Relaxed crystal structures

RuSi4P4 (P1), relaxed in r2SCAN:
{"group": "P1", "cell": {"a": 4.95, "b": 5.651, "c": 6.178, "alpha": 85.49, "beta": 68.26, "gamma": 70.62}, "sites": [["Ru", "1a", 0, 0, 0], ["Si", "1a", 0.2376, 0.3453, 0.4333], ["Si", "1a", 0.3601, 0.5966, 0.881], ["Si", "1a", 0.6712, 0.777, 0.2269], ["Si", "1a", 0.845, 0.9741, 0.6901], ["P", "1a", 0.1612, 0.018, 0.3199], ["P", "1a", 0.3427, 0.2298, 0.759], ["P", "1a", 0.6209, 0.4133, 0.1239], ["P", "1a", 0.7679, 0.6448, 0.5642]]}

Ag2SiP2 (I-42d), relaxed in r2SCAN:
{"group": "I-42d", "cell": {"a": 6.557, "c": 8.526}, "sites": [["Ag", "8d", 0.4482, 0.25, 0.125], ["Si", "4a", 0, 0, 0], ["P", "8d", 0.8302, 0.25, 0.125]]}

Ag2SiP2 (I-42d), relaxed in r2SCAN:
{"group": "I-42d", "cell": {"a": 6.253, "c": 9.604}, "sites": [["Ag", "8c", 0, 0, 0.3524], ["Si", "4a", 0, 0, 0], ["P", "8d", 0.826, 0.25, 0.125]]}

BeCdSi2P4 (I-4), relaxed in r2SCAN:
{"group": "I-4", "cell": {"a": 5.375, "c": 10.457}, "sites": [["Be", "2a", 0, 0, 0], ["Cd", "2c", 0, 0.5, 0.25], ["Si", "2b", 0, 0, 0.5], ["Si", "2d", 0, 0.5, 0.75], ["P", "8g", 0.2261, 0.2671, 0.8856]]}

La2SiP (Cmcm), relaxed in LDA:
{"group": "Cmcm", "cell": {"a": 4.338, "b": 23.633, "c": 4.016}, "sites": [["La", "4c", 0, 0.068, 0.25], ["La", "4c", 0, 0.311, 0.25], ["Si", "4c", 0, 0.4684, 0.25], ["P", "4c", 0, 0.1884, 0.25]]}
